Relaxed structures: R-3m Sb(0001) on P-3m1 MgI2(0001)

1 cell of Sb(0001) on 1 of MgI2(0001), with [11-20] along [11-20]; the film is strained by −4.0% and −4.0% in the plane and +5.6% along its normal. The learned potential PET-MAD placed the film on the substrate, for up to three pairs of terminations. DFT then relaxed up to 6 Å on each side of the interface, with the rest of the substrate held and the rest of the film rigid, and the same atoms of each slab alone.

The interface (I6Mg3Sb8), relaxed in r2SCAN+rVV10:
17
Lattice="4.1553 0 0 -2.0777 3.5986 0 0 0 48" pbc="T T F"
I 2.075 1.196 6.998
Mg 2.073 3.593 8.652
I -0.005 2.395 10.313
I 2.078 1.2 13.833
Mg 0 0 15.499
I 0 2.399 17.164
I 2.037 1.173 20.641
Mg 2.035 3.571 22.305
I -0.046 2.37 23.968
Sb 1.997 1.148 27.398
Sb 2.001 3.545 28.975
Sb -0.058 2.33 31.424
Sb 2.028 1.126 33.003
Sb 2.028 3.525 35.392
Sb -0.048 2.328 36.974
Sb 2.027 1.129 39.433
Sb 2.026 3.529 41.021

The strained slab of R-3m Sb(0001) alone (Sb8), relaxed in r2SCAN+rVV10:
8
Lattice="4.1553 0 0 -2.0777 3.5986 0 0 0 26.88" pbc="T T F"
Sb 2.007 1.137 6.613
Sb 2.007 3.539 8.202
Sb -0.072 2.334 10.667
Sb 2.004 1.136 12.249
Sb 2.004 3.535 14.638
Sb -0.071 2.338 16.22
Sb 2.003 1.139 18.679
Sb 2.002 3.538 20.267
